Relaxed structures: amorphous Si57Ca17Al14Ti12 oxide

A learned potential made each cell by melting and quenching, and DFT then relaxed it at 0 K.

A cell of the glass, with its volume free (Al6Ca6O65Si21Ti4), relaxed in r2SCAN+rVV10:
102
Lattice="11.1198 0 0 0 11.1198 0 0 0 11.1198" pbc="T T T"
Si 0.062 6.117 0.006
O 3.653 3.654 0.326
O 1.489 5.403 0.421
O 9.963 5.191 0.481
O 6.144 2.332 0.785
O 5.868 4.93 0.785
O 10.813 7.558 0.797
O 1.434 0.374 0.915
O 3.58 9.876 0.946
O 5.606 7.499 0.963
Si 5.079 3.559 1.144
O 8.273 0.166 1.264
O 9.042 2.965 1.288
Ca 5.603 10.829 1.338
Si 2.742 10.983 1.748
Si 9.662 4.338 1.838
O 3.811 1.058 2.036
Ti 7.82 1.822 2.131
Si 10.814 8.132 2.318
O 10.362 9.703 2.481
Si 5.52 7.693 2.604
O 4.733 3.504 2.717
O 11.033 4.369 2.7
O 8.497 5.046 2.741
O 6.122 9.147 2.847
O 1.182 8.089 2.875
O 6.556 0.897 3.074
O 4.037 7.272 3.116
O 2.229 10.61 3.249
Al 3.613 2.242 3.295
O 2.073 2.957 3.318
O 9.731 7.398 3.307
O 6.434 6.542 3.368
Ca 8.062 10.027 3.441
O 8.591 2.266 3.702
Si 1.155 4.192 3.746
Ti 0.502 10.422 3.745
Al 2.392 7.273 3.782
Si 7.486 5.413 3.917
O 2.119 5.521 3.854
O 10.963 0.86 4.181
Ca 4.543 5.251 4.383
O 6.613 4.272 4.579
Al 9.539 1.487 4.943
Si 9.535 7.378 4.929
O 4.173 1.928 4.958
Ca 6.683 2.04 5.044
O 0.501 3.865 5.179
O 8.343 6.17 5.185
O 0.214 9.489 5.266
O 8.379 0.22 5.371
O 2.489 7.972 5.376
O 8.718 8.712 5.378
O 10.79 6.774 5.703
O 9.611 2.596 6.262
O 4.587 6.621 6.253
Si 3.936 2.368 6.487
Si 11.009 3.327 6.567
O 3.065 3.75 6.579
Si 3.178 7.327 6.642
Al 8.49 10.066 6.585
Si 0.325 9.596 6.881
O 5.452 2.806 6.959
Al 7.936 6.247 7.015
O 0.864 2.206 7.227
O 6.857 7.616 7.177
O 1.431 10.727 7.202
O 2.215 6.082 7.285
O 7.154 4.788 7.422
O 3.299 1.326 7.533
O 9.991 10.036 7.507
O 10.936 4.596 7.555
Ti 11.043 6.429 7.575
O 0.664 8.239 7.673
O 7.187 10.406 7.697
Si 3.019 4.782 7.837
Si 1.718 1.032 7.882
O 9.311 6.861 7.88
Si 5.919 4.007 8.024
O 3.647 8.118 7.988
O 4.608 5.015 8.195
Ti 5.466 7.356 8.165
Si 6.683 10.159 9.199
O 2.382 4.357 9.263
O 5.62 8.943 9.296
O 6.123 3.281 9.406
O 1.451 0.981 9.477
Ca 10.286 8.687 9.531
O 0.142 6.56 9.599
O 6.188 6.447 9.67
O 5.952 0.284 9.999
O 8.326 1.483 10.1
O 8.092 9.913 10.128
Al 6.654 1.898 10.21
Ca 3.274 8.687 10.203
O 1.252 9.538 10.163
Si 0.896 11.033 10.579
O 10.376 10.988 10.647
O 3.807 6.184 10.714
Si 8.805 0.145 10.816
Si 2.802 4.86 10.761
Si 5.45 6.248 11.072

A cell of the glass, with its volume free (Al4Ca6O64Si21Ti5), relaxed in r2SCAN+rVV10:
100
Lattice="11.0434 0 0 0 11.0434 0 0 0 11.0434" pbc="T T T"
Ca 5.061 1.271 0.012
Si 5.781 7.462 0.328
O 0.615 5.949 0.437
O 6.701 0.066 0.745
O 5.046 3.681 0.686
Ti 0.161 0.385 0.813
O 8.833 3.384 0.882
O 2.937 5.231 0.941
O 0.708 9.697 1.076
Si 8.169 10.623 1.163
O 9.507 0.553 1.423
O 9.254 6.197 1.411
Si 3.954 4.236 1.748
O 1.295 1.28 1.864
O 4.028 0.617 1.967
O 5.633 7.452 1.956
O 7.029 4.861 2.229
O 3.029 3.088 2.339
Si 8.081 3.565 2.282
Si 2.793 1.481 2.484
Si 0.673 8.973 2.52
O 7.275 2.21 2.596
O 7.909 9.883 2.582
Ca 1.248 5.573 2.669
O 10.191 8.355 2.71
Ca 5.614 10.226 2.739
Si 9.376 6.929 2.801
O 1.797 7.82 2.824
O 4.519 5.074 3.01
Ti 6.359 6.161 3.196
O 9.061 3.926 3.532
O 7.939 7.065 3.56
O 0.703 10.112 3.686
O 10.406 6.117 3.801
O 2.608 1.307 4.119
Al 7.466 1.723 4.237
Ca 9.365 10.007 4.225
Al 2.596 8.089 4.426
O 3.271 9.698 4.353
O 2.203 4.894 4.584
O 6.577 0.258 4.663
O 9.108 1.253 4.721
Ti 3.878 5.237 4.896
O 3.866 7.001 4.877
Ti 2.035 10.891 4.935
Ti 9.886 4.759 4.996
O 6.055 5.47 5.004
O 6.732 2.967 5.128
O 10.951 3.219 5.245
O 1.226 8.053 5.49
O 0.352 0.55 5.727
Si 10.316 1.762 5.679
Si 6.895 4.346 5.877
O 8.422 4.873 6.029
O 7.836 9.648 6.181
Si 6.713 10.876 6.228
O 11.011 5.802 6.359
O 3.782 4.213 6.606
Si 0.251 7.386 6.57
O 9.929 8.317 6.642
O 5.242 10.426 6.707
Ca 1.475 4.01 6.77
O 2.704 11.014 6.826
O 9.913 2.014 7.217
O 7.27 0.908 7.27
O 6.251 4.076 7.343
Si 8.843 9.252 7.431
Si 4.142 0.258 7.517
O 4.576 1.835 7.626
Si 4.777 3.467 7.664
Ca 0.695 0.293 7.98
O 1.01 7.655 7.992
O 9.533 10.588 8.053
Al 8.721 1.187 8.17
O 1.688 2.331 8.226
O 3.797 7.953 8.346
O 7.955 8.608 8.608
Si 2.29 7.527 8.92
O 4.198 10.614 9.044
O 4.556 3.963 9.209
O 2.341 5.999 9.462
O 8.568 2.086 9.624
Si 3.919 9.096 9.554
Si 1.756 2.239 9.836
O 9.583 4.68 9.865
O 9.812 7.509 10.037
O 2.346 8.783 10.008
O 7.035 4.117 10.146
Si 8.496 8.389 10.147
O 0.522 1.119 10.186
Si 8.563 3.531 10.32
O 1.361 3.712 10.431
Si 5.529 4.526 10.381
O 3.07 1.72 10.506
O 5.255 6.085 10.684
Si 1.828 5.19 10.768
O 4.917 8.718 10.765
Al 9.998 6.026 10.888
O 7.306 7.629 10.939
O 8.792 9.766 10.932

A cell of the glass, with its volume free (Al6Ca6O63Si20Ti4), relaxed in r2SCAN+rVV10:
99
Lattice="11.2256 0 0 0 11.2256 0 0 0 11.2256" pbc="T T T"
O 3.905 11.153 0.031
O 4.707 7.248 0.087
O 7.232 5.879 0.199
O 5.116 4.518 0.419
Si 8.873 5.708 0.372
O 2.08 7.82 0.368
O 7.115 1.964 0.532
Ti 6.948 3.828 0.601
O 8.824 4.116 0.747
O 6.313 10.438 0.765
Si 11.108 10.925 0.816
O 9.878 9.959 0.952
Ti 0.49 3.195 1.078
O 2.034 2.472 1.173
O 0.421 5.1 1.384
O 1.267 10.328 1.423
Ti 5.531 6.364 1.548
O 10.845 1.189 1.552
O 9.487 6.665 1.567
Al 6.668 0.693 1.666
Al 1.693 8.675 1.787
Ca 8.162 9.086 1.893
O 6.618 7.536 2.114
Ca 3.247 0.28 2.198
Si 10.959 6.309 2.226
O 6.496 4.103 2.398
O 0.474 7.702 2.614
O 5.46 1.573 2.661
O 4.194 6.553 2.798
O 3.068 9.002 2.871
O 7.775 11.221 2.851
O 11.163 3.122 3.131
Al 11.14 1.375 3.266
Si 6.142 2.882 3.419
O 1.506 0.696 3.565
O 10.658 5.705 3.74
Si 3.805 7.832 3.741
O 7.611 2.364 3.948
Si 8.227 0.879 4.132
Si 0.185 4.328 4.182
O 1.793 4.626 4.226
O 9.841 0.838 4.295
O 5.242 3.417 4.633
O 2.637 7.158 4.739
O 4.948 8.4 4.691
Si 1.699 0.198 5.095
Si 2.438 5.65 5.316
Ca 0.262 8.01 5.301
O 0.893 10.096 5.426
O 3.287 0.158 5.458
O 7.701 0.262 5.526
O 5.988 5.883 5.533
O 10.874 3.974 5.659
Si 5.218 4.531 5.822
O 0.953 1.415 5.884
Al 5.918 7.585 5.887
O 7.526 8.195 5.925
O 3.648 4.921 6.056
O 1.208 5.998 6.348
Ca 10.324 0.014 6.513
O 9.892 9.075 6.559
O 5.412 0.38 6.922
Si 3.81 0.197 7.009
Si 7.018 0.289 7.005
Si 0.242 4.793 6.971
O 5.817 3.766 7.141
Si 8.407 8.792 7.117
Al 1.363 2.089 7.424
O 5.262 7.921 7.538
O 10.297 5.608 7.62
O 1.182 3.764 7.745
O 3.513 9.996 7.736
O 7.685 10.193 7.673
O 2.892 1.27 7.825
O 7.622 1.551 7.821
O 11.211 1.338 8.28
O 7.524 5.512 8.308
Si 6.359 4.447 8.496
O 8.461 7.88 8.465
Si 4.257 8.774 8.461
Al 9.09 6.239 8.61
O 5.138 5.292 9.183
O 3.2 7.817 9.208
Ca 6.446 7.248 9.612
O 6.038 0.509 9.737
Ti 7.426 1.64 9.659
O 6.885 3.432 9.69
O 5.245 9.335 9.689
Si 10.731 1.432 9.821
O 3.806 3.065 9.829
O 9.155 1.226 10.028
O 9.586 6.086 10.244
Ca 2.569 1.445 10.293
Si 4.149 4.507 10.304
O 0.308 0.177 10.515
O 0.105 2.77 10.522
O 2.904 5.529 10.525
Si 3.172 7.124 10.698
Si 5.311 10.633 10.699

A cell of the glass, with its volume free (Al4Ca7O63Si21Ti4), relaxed in r2SCAN+rVV10:
99
Lattice="10.9691 0 0 0 10.9691 0 0 0 10.9691" pbc="T T T"
O 5.518 2.822 0.019
O 7.141 5.637 0.153
Al 5.747 6.729 0.181
Si 10.654 4.315 0.309
O 10.196 10.933 0.255
O 2.996 3.295 0.437
Si 4.454 3.952 0.451
O 6.551 8.464 0.516
Si 2.017 8.446 0.813
Si 8.914 0.392 1.021
O 10.899 5.725 1.049
Al 2.345 1.858 1.341
O 0.044 3.198 1.393
Si 4.232 10.353 1.412
Ca 7.111 3.103 1.452
O 3.206 9.133 1.671
O 5.082 6.9 1.818
O 8.104 10.223 1.824
O 3.727 0.817 1.887
O 0.869 8.004 1.873
Si 6.834 9.199 1.915
O 4.942 4.303 2.038
O 0.987 0.973 2.246
O 9.236 1.51 2.229
Si 10.913 6.762 2.285
O 5.552 10.106 2.353
Si 10.787 1.999 2.459
O 9.375 7.125 2.643
Si 4.616 5.733 2.781
O 2.655 2.815 3.041
O 3.045 5.867 3.2
O 7.218 8.398 3.274
O 6.612 2.09 3.545
O 0.511 6.202 3.707
Si 8.532 7.693 3.899
Ca 4.43 1.484 3.984
O 0.078 2.693 3.961
O 5.431 5.673 4.189
Si 1.709 2.94 4.289
Si 1.954 5.876 4.377
O 8.138 4.151 4.522
O 9.423 8.877 4.629
Si 7.357 2.729 4.817
Ca 7.655 10.728 4.861
O 1.708 4.395 5.028
O 8.062 6.687 5.054
Ti 6.751 5.377 5.337
O 2.231 1.917 5.447
O 8.425 1.787 5.553
O 2.356 6.86 5.599
O 5.479 0.461 5.7
O 3.879 9.313 5.848
O 6.286 3.377 5.93
Ca 9.989 3.475 5.861
O 0.814 9.158 5.974
Si 10.187 8.998 6.083
O 6.609 9.179 6.139
Ti 2.442 8.469 6.46
Si 5.26 10.024 6.453
O 9.522 10.394 6.615
O 0.11 1.584 6.911
O 6.235 5.901 6.936
Si 1.795 1.754 7.043
O 9.714 7.768 7.015
O 10.841 5.038 7.563
Ca 7.388 7.719 7.57
Si 10.178 0.457 7.723
O 1.824 3.242 7.743
O 2.71 0.727 7.765
Ti 6.204 3.029 7.859
O 5.065 9.924 8.095
O 4.613 3.467 8.226
Al 10.169 6.571 8.199
O 2.706 8.017 8.215
Ca 4.489 5.742 8.392
O 8.94 1.193 8.484
Si 1.116 4.461 8.487
O 6.352 1.38 8.697
O 2.234 5.624 8.731
O 0.158 10.662 8.704
O 7.36 4.049 8.848
O 8.679 6.237 9.018
O 0.315 7.244 9.291
Si 7.663 0.702 9.366
Si 1.895 7.157 9.363
O 5.635 7.531 9.426
O 7.44 10.049 9.353
Ca 3.846 1.485 9.58
Ti 5.723 9.354 9.686
O 0.528 4.096 9.937
Si 8.038 5.057 9.936
Al 0.738 10.879 10.339
O 4.61 5.359 10.604
O 1.493 9.371 10.626
O 1.907 1.12 10.723
O 9.094 4.138 10.833
O 4.674 10.409 10.799
O 2.537 7.171 10.862
O 7.868 1.161 10.954

A cell of the glass, with its volume free (Al6Ca6O63Si20Ti4), relaxed in r2SCAN+rVV10:
99
Lattice="11.1054 0 0 0 11.1054 0 0 0 11.1054" pbc="T T T"
O 0.081 4.395 0.006
O 4.142 8.298 0.528
Al 5.19 0.841 0.626
Si 5.671 8.765 0.617
Ca 8.818 1.118 0.69
O 5.448 5.562 0.714
Si 3.92 4.959 0.776
O 1.432 8.516 0.831
O 8.921 3.224 1.006
O 3.65 1.485 1.107
O 2.779 6.104 1.058
Si 0.902 10.022 1.178
O 6.602 1.444 1.428
O 6.664 7.738 1.356
O 10.37 9.799 1.429
O 5.685 10.223 1.36
O 8.108 5.462 1.579
Al 2.84 7.772 1.604
Si 6.623 6.131 1.723
O 3.949 3.926 2.024
O 1.607 2.752 2.18
Si 3.259 2.5 2.333
Al 6.701 0.081 2.513
O 1.522 10.664 2.54
Al 8.745 4.026 2.571
O 8.377 10.838 2.591
Si 9.538 9.756 2.839
O 10.371 3.719 3.169
O 8.952 8.312 3.245
O 6.136 5.952 3.267
O 2.529 8.004 3.277
Si 0.621 2.975 3.52
O 3.558 2.025 3.812
O 7.574 3.823 3.839
O 5.742 0.099 3.88
O 10.526 10.205 4.031
Si 0.843 10.998 3.987
O 0.436 1.457 4.086
Si 7.003 5.194 4.466
O 1.481 3.775 4.633
O 8.352 6.158 4.628
O 2.991 5.891 4.718
Si 2.947 7.51 4.739
Si 8.428 7.75 4.673
O 4.437 8.059 4.961
O 7.022 8.454 5.041
O 1.761 10.445 5.179
Si 5.949 0.311 5.419
Al 3.643 2.235 5.512
Si 2.369 4.711 5.603
O 7.533 0.504 5.768
O 9.49 8.178 5.824
O 6.242 5.2 5.865
Si 5.637 8.543 5.89
O 5.112 1.506 6.082
O 1.997 7.909 6.052
O 5.381 10.11 6.213
O 3.524 3.81 6.313
O 2.42 1.451 6.487
O 1.504 5.275 6.828
Ti 1.778 9.884 6.929
Si 9.735 8.892 7.219
Si 8.117 0.371 7.252
O 5.706 7.695 7.252
O 9.404 10.479 7.256
Al 6.157 5.951 7.431
Ti 0.988 6.875 7.487
O 0.01 2.583 7.603
O 0.223 8.839 7.596
Si 1.396 1.71 7.707
O 8.608 1.751 7.875
O 10.395 6.337 7.927
O 3.226 9.719 7.883
O 0.944 0.159 8.01
Ca 4.398 0.68 8.121
O 6.926 10.781 8.14
O 7.662 6.021 8.302
O 4.705 5.558 8.373
O 8.949 8.319 8.522
Si 9.845 2.481 8.647
O 5.074 2.799 8.635
Ti 3.851 3.921 8.65
Si 9.032 6.66 8.785
O 2.338 2.385 8.857
O 1.912 7.039 8.97
Ca 4.106 7.788 8.983
O 9.244 3.87 9.208
Ca 10.524 10.492 9.579
Si 6.804 10.458 9.735
O 10.323 1.613 9.935
O 5.533 0.355 10.102
O 6.131 8.984 10.135
O 9.456 6.4 10.343
O 8.233 10.66 10.385
O 3.437 4.226 10.518
Ca 0.818 6.464 10.842
Ca 1.341 2.309 10.937
Ti 9.456 4.53 10.902
O 1.018 11.041 11.071
